Relaxed structures from a DFT study of a Si dangling bond (backed by three Si, a model of the Pb1 centre) near the interface of SiO2 on Si(001) (model 3)

They can include metastable forms and reference structures, such as a clean host or a free molecule. Learned potentials proposed many of the starting structures, and made any amorphous part.

A reaction's end (H7O69Si133, net moment 1 μB), relaxed in r2SCAN:
209
Lattice="10.8886 0 0 0 10.8886 0 0.5359 0.1607 30.0152" pbc="T T T"
O 2.807 8.2 0.142
O 8.314 2.712 0.239
Si 4.405 4.103 0.64
Si 1.653 7.107 0.595
Si 3.929 9.322 0.614
Si 1.287 1.3 0.716
Si 9.141 9.105 0.739
Si 7.249 1.567 0.771
Si 9.428 3.784 0.822
Si 7.45 7.387 0.759
Si 2.817 5.416 1.837
Si 5.574 8.219 1.932
Si 2.832 0.044 1.962
Si 8.32 5.528 1.96
Si 0.091 8.214 1.963
Si 5.678 2.772 2.062
Si 8.302 10.851 2.092
Si 0.041 2.632 2.169
Si 4.224 1.391 3.328
Si 1.485 4.099 3.315
Si 4.218 6.772 3.251
Si 1.454 9.578 3.338
Si 6.983 4.174 3.395
Si 9.711 6.799 3.37
Si 6.837 9.574 3.401
Si 9.629 1.278 3.511
Si 2.849 8.162 4.626
Si 2.851 2.748 4.686
Si 0.159 5.443 4.731
Si 5.553 5.48 4.714
Si 8.274 8.176 4.683
Si 5.529 0.048 4.761
Si 8.29 2.747 4.753
Si 0.142 10.858 4.809
Si 1.498 1.388 6.086
Si 6.91 1.403 6.103
Si 4.204 4.107 6.068
Si 9.676 4.086 6.092
Si 1.515 6.827 6.057
Si 6.924 6.834 6.075
Si 4.169 9.526 6.056
Si 9.625 9.507 6.101
Si 5.555 2.759 7.446
Si 2.856 5.47 7.439
Si 8.291 5.451 7.419
Si 5.552 8.195 7.43
Si 11.013 8.156 7.427
Si 2.833 10.894 7.432
Si 8.28 10.909 7.443
Si 11.02 2.728 7.46
Si 4.191 1.384 8.775
Si 9.642 1.372 8.822
Si 1.496 4.097 8.798
Si 6.935 4.105 8.802
Si 4.211 6.831 8.815
Si 9.66 6.794 8.783
Si 1.463 9.537 8.791
Si 6.902 9.561 8.799
Si 5.536 0.054 10.146
Si 8.279 8.162 10.105
Si 2.857 2.738 10.156
Si 8.276 2.742 10.184
Si 11.016 5.439 10.151
Si 5.585 5.464 10.164
Si 2.829 8.198 10.165
Si 11.006 10.889 10.169
Si 1.501 1.37 11.509
Si 6.862 1.407 11.54
Si 4.227 4.098 11.522
Si 9.665 4.098 11.535
Si 1.487 6.792 11.512
Si 6.953 6.825 11.517
Si 9.611 9.506 11.479
Si 4.176 9.603 11.513
Si 10.949 8.114 12.827
Si 5.569 8.233 12.794
Si 8.202 10.848 12.798
Si 11.04 2.718 12.858
Si 2.892 5.463 12.878
Si 8.312 5.465 12.905
Si 2.836 10.944 12.939
Si 5.536 2.782 12.973
Si 9.586 1.313 14.064
Si 1.417 9.467 14.132
Si 1.54 4.069 14.222
Si 4.272 6.903 14.182
Si 6.871 9.53 14.241
Si 6.946 4.168 14.314
Si 9.649 6.81 14.315
Si 4.177 1.426 14.384
Si 10.867 10.769 15.411
Si 8.337 2.681 15.503
Si 2.813 8.191 15.495
Si 11.081 5.416 15.582
Si 5.756 5.768 15.624
Si 8.241 8.196 15.631
Si 5.563 10.905 15.66
Si 3.013 2.997 15.762
O 1.002 0.917 16.16
Si 10.037 3.686 16.718
Si 7.243 1.147 16.909
Si 4.218 4.646 16.851
Si 1.79 6.587 16.865
Si 4.001 9.628 16.884
Si 9.377 9.751 16.905
O 2.273 2.675 17.246
Si 6.907 7.115 17.246
Si 0.755 2.076 17.272
O 3.024 5.644 17.406
O 8.33 10.914 17.428
H 3.089 10.559 17.608
O 5.033 4.044 18.129
O 6.709 1.976 18.211
O 1.078 7.266 18.164
O 9.943 8.982 18.245
Si 5.374 8.523 18.38
O 11.178 1.306 18.611
Si 6.316 3.401 18.864
O 7.611 4.399 18.862
H 1.381 4.502 18.879
O 9.584 6.388 18.896
Si 10.606 7.661 18.928
H 0.663 4.532 19.064
Si 8.007 5.976 19.091
O 5.989 9.795 19.247
O 4.748 7.498 19.512
Si 10.896 1.202 20.191
O 5.843 3.14 20.373
O 11.017 8.058 20.44
O 9.3 1.115 20.519
O 4.686 0.79 20.745
O 7.734 6.276 20.682
Si 5.636 10.375 20.726
O 0.672 10.699 20.712
O 0.641 2.508 20.866
O 3.254 2.941 21.01
Si 4.545 7.639 21.12
Si 4.729 2.339 21.223
Si 10.918 9.37 21.382
O 7.019 10.823 21.413
O 3.034 7.182 21.472
O 4.857 9.185 21.519
Si 8.582 0.181 21.644
O 1.563 4.882 21.56
Si 1.807 3.265 21.676
O 9.339 9.639 21.651
O 5.546 6.69 21.953
Si 7.034 6.1 22.142
Si 2.357 6.025 22.381
O 6.995 4.548 22.624
O 5.23 2.515 22.757
O 0.793 9.112 22.772
O 8.773 0.892 23.074
O 3.543 5.23 23.142
O 1.683 2.702 23.18
O 7.759 6.952 23.319
O 1.42 6.686 23.512
Si 6.231 3.485 23.591
H 2.121 3.162 23.904
Si 0.693 8.049 23.981
O 10.054 7.7 24.286
O 7.25 2.547 24.419
Si 8.111 1.182 24.509
O 5.384 4.327 24.687
Si 3.971 5.095 24.683
Si 8.594 7.197 24.685
O 7.182 10.798 24.937
O 2.786 4.192 25.338
O 1.366 8.664 25.294
O 4.087 6.549 25.36
O 9.337 1.414 25.538
O 8.697 5.792 25.505
O 7.956 8.351 25.64
O 5.441 8.822 25.745
Si 6.892 9.541 25.927
H 2.876 10.603 25.901
O 0.768 2.693 26.172
Si 4.555 7.651 26.45
Si 2.166 9.447 26.458
Si 2.051 3.559 26.632
Si 10.167 2.229 26.651
O 9.354 3.599 26.98
Si 8.968 5.178 26.98
O 3.248 8.38 27.071
O 3.127 2.6 27.356
O 5.29 4.154 27.432
O 6.95 10.162 27.432
O 1.65 4.782 27.601
O 5.414 6.837 27.569
O 1.119 9.971 27.578
O 5.398 1.442 27.728
O 10.194 6.023 27.659
O 7.613 5.353 27.838
O 10.364 1.196 27.891
Si 4.584 2.807 28.02
Si 6.031 5.439 28.117
Si 6.163 0.219 28.486
Si 0.577 5.531 28.546
Si 11.031 10.772 28.587
O 9.919 9.743 29.178
O 1.362 6.736 29.283
H 7.702 7.31 29.341
O 5.091 10.188 29.285
O 7.214 0.914 29.49
O 4.434 3.09 29.61
O 10.895 4.455 29.599
H 2.341 2.393 29.728
O 5.779 5.342 29.722
O 0.948 0.341 29.908

A reaction's end (H7O69Si133, net moment 1 μB), relaxed in r2SCAN:
209
Lattice="10.8886 0 0 0 10.8886 0 0.5359 0.1607 30.0152" pbc="T T T"
O 2.811 8.195 0.142
O 8.319 2.708 0.236
Si 4.396 4.111 0.627
Si 1.656 7.104 0.596
Si 3.931 9.318 0.616
Si 1.286 1.29 0.708
Si 9.14 9.103 0.737
Si 7.247 1.567 0.763
Si 9.433 3.779 0.822
Si 7.451 7.382 0.76
Si 2.816 5.414 1.841
Si 5.576 8.213 1.935
Si 2.831 0.038 1.961
Si 5.675 2.775 2.048
Si 8.323 5.523 1.959
Si 0.091 8.211 1.961
Si 8.298 10.849 2.088
Si 0.043 2.623 2.168
Si 4.227 1.39 3.322
Si 1.487 4.091 3.316
Si 4.22 6.766 3.255
Si 1.456 9.572 3.339
Si 6.983 4.168 3.391
Si 9.714 6.794 3.37
Si 6.84 9.57 3.402
Si 9.629 1.27 3.511
Si 2.852 8.157 4.63
Si 2.856 2.742 4.687
Si 0.162 5.437 4.732
Si 5.558 5.473 4.716
Si 8.279 8.171 4.684
Si 5.532 0.045 4.76
Si 8.292 2.742 4.753
Si 0.144 10.851 4.809
Si 1.503 1.379 6.086
Si 6.915 1.397 6.106
Si 4.209 4.099 6.071
Si 9.68 4.08 6.094
Si 1.52 6.819 6.061
Si 6.929 6.827 6.077
Si 4.174 9.522 6.058
Si 9.63 9.499 6.105
Si 8.297 5.446 7.424
Si 2.862 5.462 7.443
Si 11.018 8.149 7.432
Si 5.558 8.19 7.432
Si 2.838 10.888 7.436
Si 8.285 10.903 7.447
Si 0.139 2.72 7.461
Si 5.561 2.752 7.451
Si 4.198 1.377 8.781
Si 9.651 1.364 8.826
Si 1.505 4.085 8.803
Si 6.942 4.099 8.808
Si 4.219 6.824 8.819
Si 9.666 6.788 8.79
Si 1.47 9.528 8.797
Si 6.909 9.553 8.804
Si 8.285 8.156 10.115
Si 2.869 2.731 10.166
Si 8.287 2.735 10.188
Si 11.023 5.427 10.154
Si 5.593 5.459 10.172
Si 2.838 8.188 10.171
Si 5.544 10.934 10.152
Si 11.014 10.88 10.175
Si 1.513 1.358 11.516
Si 6.874 1.401 11.543
Si 4.242 4.092 11.535
Si 9.674 4.091 11.545
Si 1.498 6.776 11.514
Si 6.96 6.818 11.531
Si 9.62 9.498 11.49
Si 4.187 9.591 11.521
Si 10.956 8.09 12.828
Si 5.577 8.225 12.814
Si 8.211 10.846 12.807
Si 11.056 2.712 12.862
Si 2.904 5.455 12.889
Si 8.319 5.457 12.92
Si 2.847 10.928 12.947
Si 5.561 2.778 12.984
Si 9.594 1.315 14.069
Si 1.426 9.437 14.126
Si 1.56 4.059 14.229
Si 4.277 6.894 14.204
Si 6.967 4.163 14.345
Si 9.661 6.795 14.331
Si 6.885 9.528 14.255
Si 4.2 1.414 14.38
Si 10.881 10.753 15.386
Si 8.376 2.679 15.534
Si 2.811 8.179 15.52
Si 11.099 5.394 15.594
Si 8.262 8.199 15.643
Si 5.762 5.763 15.652
Si 5.579 10.907 15.676
Si 3.046 2.978 15.759
O 1.066 0.888 16.091
Si 10.11 3.647 16.787
Si 7.263 1.154 16.928
Si 4.215 4.634 16.87
Si 1.788 6.567 16.893
Si 3.998 9.636 16.889
Si 9.403 9.762 16.91
Si 0.822 2.007 17.238
O 2.337 2.607 17.251
Si 6.909 7.137 17.254
O 3.011 5.613 17.43
O 8.345 10.912 17.441
H 3.089 10.568 17.613
O 5.008 4.011 18.149
O 6.745 1.997 18.228
H 9.711 4.022 18.156
O 1.072 7.215 18.205
O 9.988 9.001 18.243
Si 5.374 8.541 18.381
O 11.196 1.204 18.547
Si 6.307 3.408 18.887
O 7.552 4.457 18.901
O 9.555 6.438 18.945
Si 10.613 7.677 18.956
Si 7.979 6.024 19.125
O 5.988 9.82 19.238
O 4.764 7.517 19.523
Si 10.915 1.22 20.135
O 5.848 3.126 20.394
O 9.325 1.159 20.495
O 11.035 8.11 20.456
O 0.664 2.586 20.683
O 7.711 6.321 20.715
Si 5.65 10.398 20.721
O 0.697 10.757 20.746
O 4.667 0.789 20.755
O 3.257 2.956 21.005
Si 4.555 7.664 21.13
Si 4.719 2.338 21.233
O 1.584 4.951 21.407
Si 10.931 9.422 21.399
O 7.035 10.88 21.375
O 3.03 7.254 21.476
O 4.91 9.198 21.534
Si 8.594 0.24 21.626
Si 1.784 3.332 21.568
O 9.351 9.698 21.653
O 5.511 6.679 21.974
Si 7.006 6.106 22.166
Si 2.329 6.063 22.317
O 6.978 4.548 22.629
O 5.209 2.512 22.77
O 0.789 9.154 22.797
O 8.752 0.962 23.055
O 1.541 2.803 23.073
O 3.479 5.239 23.107
O 1.35 6.682 23.436
O 7.711 6.957 23.353
H 9.97 4.054 23.474
Si 6.203 3.493 23.598
H 1.982 3.229 23.816
Si 0.666 8.045 23.963
O 10.021 7.719 24.258
O 7.212 2.561 24.447
Si 8.092 1.204 24.501
Si 3.92 5.115 24.646
O 5.339 4.354 24.664
Si 8.576 7.206 24.697
O 7.182 10.799 24.912
O 2.744 4.204 25.305
O 4.043 6.569 25.325
O 1.352 8.594 25.301
O 9.317 1.423 25.534
O 8.701 5.805 25.517
O 7.953 8.361 25.658
O 5.435 8.825 25.716
H 2.823 10.583 25.842
Si 6.882 9.551 25.913
O 0.755 2.688 26.155
Si 4.543 7.656 26.42
Si 2.144 9.428 26.437
Si 10.155 2.231 26.645
Si 2.034 3.564 26.608
O 9.353 3.604 26.986
Si 8.965 5.183 26.99
O 3.251 8.396 27.062
O 3.12 2.612 27.329
O 5.292 4.147 27.416
O 6.931 10.176 27.415
O 5.404 6.829 27.526
O 1.634 4.781 27.584
O 1.101 9.962 27.557
O 5.376 1.44 27.73
O 10.184 6.027 27.679
O 7.605 5.355 27.84
O 10.358 1.193 27.881
Si 4.57 2.813 28.008
Si 6.02 5.44 28.098
Si 6.153 0.224 28.482
Si 0.577 5.528 28.547
Si 11.025 10.767 28.575
O 9.914 9.742 29.174
O 1.372 6.729 29.282
H 7.699 7.307 29.342
O 5.096 10.185 29.29
O 7.212 0.921 29.477
O 4.416 3.104 29.596
O 10.906 4.448 29.603
H 2.339 2.387 29.723
O 5.755 5.357 29.703
O 0.953 0.334 29.891

A reaction's end (H7O69Si133, net moment 1 μB), relaxed in r2SCAN:
209
Lattice="10.8886 0 0 0 10.8886 0 0.5359 0.1607 30.0152" pbc="T T T"
O 2.81 8.192 0.148
O 8.315 2.706 0.24
Si 4.395 4.103 0.632
Si 1.655 7.1 0.6
Si 3.93 9.315 0.621
Si 1.286 1.285 0.711
Si 9.139 9.099 0.742
Si 7.246 1.562 0.768
Si 9.429 3.777 0.826
Si 7.45 7.379 0.765
Si 2.815 5.41 1.844
Si 5.574 8.211 1.94
Si 2.831 0.036 1.966
Si 8.321 5.52 1.965
Si 0.089 8.207 1.966
Si 5.672 2.769 2.054
Si 8.297 10.845 2.093
Si 0.042 2.619 2.168
Si 4.225 1.386 3.329
Si 1.485 4.088 3.319
Si 4.218 6.764 3.259
Si 1.454 9.57 3.343
Si 6.98 4.165 3.396
Si 9.712 6.792 3.375
Si 6.838 9.567 3.407
Si 9.628 1.269 3.514
Si 2.85 8.156 4.633
Si 2.853 2.741 4.692
Si 0.16 5.435 4.735
Si 5.555 5.471 4.72
Si 8.277 8.169 4.689
Si 5.53 0.043 4.765
Si 8.29 2.74 4.756
Si 0.142 10.85 4.813
Si 1.499 1.379 6.092
Si 6.912 1.396 6.11
Si 4.206 4.098 6.075
Si 9.677 4.079 6.098
Si 1.517 6.819 6.065
Si 6.926 6.826 6.081
Si 4.171 9.52 6.062
Si 9.628 9.499 6.109
Si 8.294 5.445 7.428
Si 2.859 5.462 7.448
Si 11.016 8.149 7.436
Si 5.556 8.188 7.437
Si 2.835 10.888 7.44
Si 0.135 2.721 7.466
Si 5.559 2.752 7.455
Si 8.283 10.902 7.452
Si 4.194 1.377 8.784
Si 9.646 1.365 8.831
Si 1.501 4.088 8.808
Si 6.939 4.098 8.812
Si 4.216 6.824 8.824
Si 9.664 6.787 8.793
Si 1.468 9.529 8.802
Si 6.907 9.553 8.808
Si 8.284 8.155 10.117
Si 2.864 2.731 10.169
Si 8.282 2.736 10.195
Si 11.021 5.431 10.161
Si 5.59 5.458 10.176
Si 2.836 8.19 10.176
Si 5.54 10.935 10.154
Si 11.012 10.883 10.179
Si 1.509 1.362 11.523
Si 6.865 1.402 11.549
Si 4.234 4.093 11.538
Si 9.672 4.091 11.548
Si 1.495 6.782 11.523
Si 6.959 6.817 11.531
Si 9.618 9.5 11.49
Si 4.184 9.595 11.525
Si 10.959 8.106 12.836
Si 5.575 8.224 12.811
Si 8.204 10.843 12.805
Si 11.051 2.714 12.872
Si 2.898 5.455 12.896
Si 8.32 5.458 12.921
Si 5.546 2.777 12.989
Si 2.847 10.935 12.954
Si 9.589 1.309 14.068
Si 1.43 9.452 14.144
Si 1.552 4.059 14.246
Si 4.278 6.894 14.202
Si 6.959 4.161 14.335
Si 9.662 6.804 14.327
Si 6.883 9.523 14.252
Si 4.187 1.421 14.4
Si 10.88 10.768 15.403
Si 8.363 2.681 15.527
Si 2.82 8.18 15.522
Si 11.095 5.415 15.602
Si 5.763 5.759 15.645
Si 8.261 8.195 15.642
Si 5.58 10.903 15.67
Si 3.024 2.984 15.792
O 1.017 0.946 16.111
Si 10.058 3.693 16.757
Si 7.264 1.141 16.921
Si 4.229 4.633 16.88
Si 1.804 6.572 16.901
Si 4.015 9.628 16.892
Si 9.405 9.752 16.913
Si 0.764 2.059 17.269
O 2.28 2.659 17.278
Si 6.926 7.112 17.256
O 3.029 5.62 17.439
O 8.348 10.904 17.439
H 3.106 10.56 17.619
O 6.734 1.97 18.224
O 5.057 4.036 18.153
O 1.096 7.227 18.213
O 9.98 8.977 18.244
Si 5.398 8.53 18.381
O 11.159 1.215 18.558
Si 6.347 3.396 18.878
O 7.639 4.398 18.868
O 9.594 6.399 18.939
Si 10.625 7.663 18.957
Si 8.02 5.976 19.111
O 6.016 9.807 19.238
O 4.774 7.514 19.522
Si 10.915 1.222 20.151
O 5.889 3.132 20.391
O 9.329 1.172 20.527
O 11.033 8.099 20.46
O 4.688 0.797 20.724
O 0.692 2.579 20.689
O 7.722 6.268 20.697
Si 5.662 10.399 20.712
O 0.693 10.749 20.742
O 3.288 2.97 20.976
Si 4.569 7.669 21.127
Si 4.745 2.342 21.213
O 1.61 4.946 21.413
Si 10.93 9.415 21.397
O 7.038 10.883 21.385
O 3.047 7.254 21.479
O 4.911 9.208 21.525
Si 8.597 0.235 21.641
Si 1.819 3.326 21.563
O 9.349 9.69 21.649
O 5.537 6.694 21.968
Si 7.022 6.095 22.157
Si 2.351 6.062 22.32
O 6.964 4.545 22.641
H 10.14 4.878 22.694
O 5.216 2.501 22.759
O 0.785 9.15 22.797
H 9.614 4.382 22.862
O 8.761 0.94 23.078
O 1.603 2.781 23.065
O 3.501 5.245 23.114
O 7.742 6.949 23.333
O 1.363 6.681 23.433
Si 6.198 3.481 23.602
H 2.027 3.215 23.813
Si 0.677 8.043 23.966
O 10.038 7.708 24.279
O 7.216 2.553 24.445
Si 8.09 1.193 24.516
O 5.33 4.325 24.679
Si 3.924 5.106 24.657
Si 8.585 7.196 24.693
O 7.173 10.794 24.924
O 2.735 4.205 25.306
O 4.053 6.556 25.342
O 1.373 8.598 25.295
O 8.695 5.796 25.517
O 9.31 1.416 25.552
O 7.95 8.352 25.647
O 5.433 8.816 25.728
Si 6.881 9.54 25.919
H 2.839 10.582 25.866
O 0.754 2.681 26.161
Si 4.544 7.647 26.435
Si 2.151 9.425 26.446
Si 2.033 3.559 26.611
Si 10.155 2.227 26.657
O 9.354 3.602 26.992
Si 8.966 5.181 26.991
O 3.25 8.385 27.074
O 3.126 2.609 27.325
O 5.299 4.144 27.424
O 6.934 10.163 27.423
O 5.407 6.825 27.544
O 1.635 4.772 27.592
O 1.097 9.954 27.558
O 5.38 1.434 27.732
O 10.189 6.026 27.674
O 7.61 5.354 27.848
O 10.362 1.191 27.894
Si 4.574 2.808 28.01
Si 6.026 5.435 28.109
Si 6.154 0.217 28.486
Si 0.576 5.525 28.549
Si 11.027 10.76 28.581
O 9.914 9.736 29.18
O 1.371 6.725 29.285
H 7.698 7.304 29.347
O 5.094 10.181 29.293
O 7.212 0.914 29.482
O 4.415 3.099 29.598
O 10.898 4.449 29.605
H 2.337 2.381 29.723
O 5.761 5.347 29.713
O 0.959 0.322 29.896

A reaction's end (H7O69Si133, net moment 1 μB), relaxed in r2SCAN:
209
Lattice="10.8886 0 0 0 10.8886 0 0.5359 0.1607 30.0152" pbc="T T T"
O 2.809 8.2 0.141
O 8.32 2.713 0.235
Si 4.393 4.114 0.631
Si 1.652 7.109 0.594
Si 3.932 9.32 0.614
Si 1.288 1.297 0.71
Si 9.14 9.108 0.736
Si 7.247 1.572 0.764
Si 9.433 3.784 0.82
Si 7.45 7.388 0.759
Si 2.811 5.418 1.841
Si 5.575 8.217 1.935
Si 2.834 0.044 1.959
Si 5.676 2.782 2.05
Si 8.323 5.529 1.958
Si 0.09 8.217 1.963
Si 8.297 10.853 2.088
Si 0.042 2.628 2.168
Si 4.227 1.396 3.323
Si 1.483 4.096 3.319
Si 4.216 6.772 3.254
Si 1.456 9.58 3.338
Si 6.982 4.176 3.392
Si 9.712 6.8 3.371
Si 6.838 9.575 3.403
Si 9.627 1.277 3.51
Si 2.849 8.164 4.628
Si 2.854 2.748 4.688
Si 0.158 5.443 4.735
Si 5.554 5.48 4.715
Si 8.276 8.178 4.686
Si 5.529 0.052 4.76
Si 8.289 2.749 4.751
Si 0.142 10.859 4.809
Si 1.499 1.387 6.088
Si 6.912 1.406 6.105
Si 4.206 4.107 6.072
Si 9.673 4.085 6.096
Si 1.516 6.828 6.06
Si 6.924 6.835 6.078
Si 4.17 9.529 6.058
Si 9.628 9.508 6.106
Si 2.857 5.471 7.443
Si 8.29 5.452 7.426
Si 5.553 8.197 7.434
Si 11.016 8.157 7.434
Si 2.831 10.892 7.438
Si 8.283 10.913 7.447
Si 0.134 2.728 7.462
Si 5.559 2.761 7.451
Si 4.19 1.387 8.775
Si 9.65 1.369 8.829
Si 1.494 4.101 8.801
Si 6.936 4.108 8.814
Si 4.211 6.833 8.822
Si 9.662 6.795 8.789
Si 1.467 9.531 8.805
Si 6.905 9.565 8.801
Si 5.535 0.056 10.145
Si 8.281 8.165 10.108
Si 2.856 2.741 10.154
Si 8.291 2.748 10.188
Si 11.019 5.445 10.162
Si 5.581 5.468 10.175
Si 2.831 8.19 10.184
Si 11.009 10.881 10.184
Si 1.508 1.372 11.511
Si 6.87 1.413 11.526
Si 4.213 4.106 11.529
Si 1.487 6.785 11.543
Si 6.954 6.834 11.523
Si 9.616 9.491 11.498
Si 4.184 9.602 11.521
Si 9.675 4.105 11.552
Si 5.576 8.238 12.813
Si 8.19 10.845 12.788
Si 11.06 2.724 12.868
Si 5.552 2.793 12.949
Si 2.879 5.445 12.92
Si 8.314 5.481 12.914
Si 10.95 8.101 12.869
Si 2.843 10.945 12.94
Si 9.58 1.322 14.033
Si 4.268 6.91 14.195
Si 1.418 9.484 14.151
Si 1.554 4.031 14.287
Si 6.933 4.196 14.307
Si 6.886 9.537 14.261
Si 4.227 1.422 14.352
Si 9.64 6.791 14.369
Si 8.281 2.65 15.411
Si 10.855 10.81 15.4
Si 2.828 8.22 15.507
Si 11.097 5.392 15.625
Si 5.748 5.785 15.647
Si 8.261 8.226 15.67
Si 5.588 10.926 15.673
Si 3.104 2.944 15.776
O 0.949 1.056 16.051
Si 7.255 1.199 16.914
Si 4.203 4.661 16.872
Si 1.787 6.624 16.85
Si 3.998 9.671 16.881
Si 9.396 9.809 16.936
O 2.527 2.434 17.281
Si 6.886 7.157 17.255
Si 0.95 2.009 17.355
Si 10.623 3.971 17.428
O 2.981 5.634 17.403
O 8.343 10.971 17.444
H 3.066 10.596 17.586
H 9.228 3.686 17.797
O 1.05 7.287 18.15
O 6.728 2.062 18.194
O 4.992 4.087 18.178
O 9.966 9.059 18.282
Si 5.345 8.552 18.379
O 0.446 1.079 18.589
H 0.399 4.578 18.617
Si 6.285 3.451 18.894
O 7.531 4.5 18.945
O 9.533 6.484 18.912
Si 10.606 7.714 18.945
Si 7.962 6.067 19.137
O 5.987 9.806 19.247
O 4.713 7.528 19.511
Si 10.972 1.142 20.164
O 5.833 3.121 20.393
O 9.369 1.069 20.472
O 11.046 8.088 20.457
O 0.67 2.533 20.711
O 7.737 6.37 20.735
Si 5.668 10.367 20.739
O 4.701 0.767 20.788
O 0.75 10.708 20.829
O 3.257 2.907 21.037
Si 4.535 7.645 21.123
Si 4.732 2.319 21.251
O 1.594 4.91 21.417
Si 10.963 9.368 21.445
O 7.07 10.818 21.379
O 3.016 7.229 21.494
O 4.915 9.17 21.545
Si 8.626 0.192 21.631
Si 1.785 3.292 21.593
O 9.388 9.655 21.715
O 5.497 6.64 21.935
Si 7.001 6.111 22.165
Si 2.34 6.019 22.33
O 7.003 4.548 22.617
O 5.239 2.507 22.78
O 0.826 9.071 22.834
O 8.767 0.964 23.036
O 1.53 2.786 23.103
O 3.505 5.203 23.105
O 7.653 6.966 23.379
O 1.367 6.606 23.474
Si 6.236 3.495 23.596
H 1.992 3.202 23.838
Si 0.664 7.962 23.994
O 10.009 7.638 24.225
O 7.251 2.567 24.442
Si 8.12 1.202 24.489
Si 3.95 5.104 24.647
O 5.375 4.357 24.666
Si 8.556 7.188 24.703
O 7.207 10.8 24.907
O 2.778 4.199 25.32
O 4.067 6.569 25.307
O 1.3 8.499 25.362
O 9.35 1.415 25.517
O 8.664 5.786 25.526
O 7.985 8.369 25.666
O 5.462 8.821 25.707
H 2.771 10.525 25.765
Si 6.904 9.555 25.91
O 0.767 2.701 26.155
Si 4.566 7.653 26.406
Si 2.129 9.386 26.431
Si 10.171 2.227 26.639
Si 2.048 3.569 26.616
O 9.353 3.59 26.982
Si 8.959 5.167 26.994
O 3.273 8.391 27.049
O 3.119 2.607 27.345
O 5.291 4.145 27.42
O 6.941 10.181 27.412
O 5.425 6.824 27.513
O 1.647 4.789 27.587
O 1.124 9.953 27.569
O 5.38 1.439 27.73
O 10.186 6.016 27.663
O 10.376 1.186 27.871
O 7.612 5.333 27.865
Si 4.574 2.809 28.015
Si 6.024 5.436 28.102
Si 6.159 0.224 28.481
Si 0.577 5.531 28.542
Si 11.038 10.763 28.575
O 9.922 9.742 29.173
O 1.363 6.738 29.279
H 7.697 7.312 29.341
O 5.103 10.182 29.287
O 7.214 0.924 29.479
O 4.423 3.1 29.603
O 10.905 4.452 29.599
H 2.338 2.397 29.726
O 5.743 5.365 29.704
O 0.959 0.337 29.892
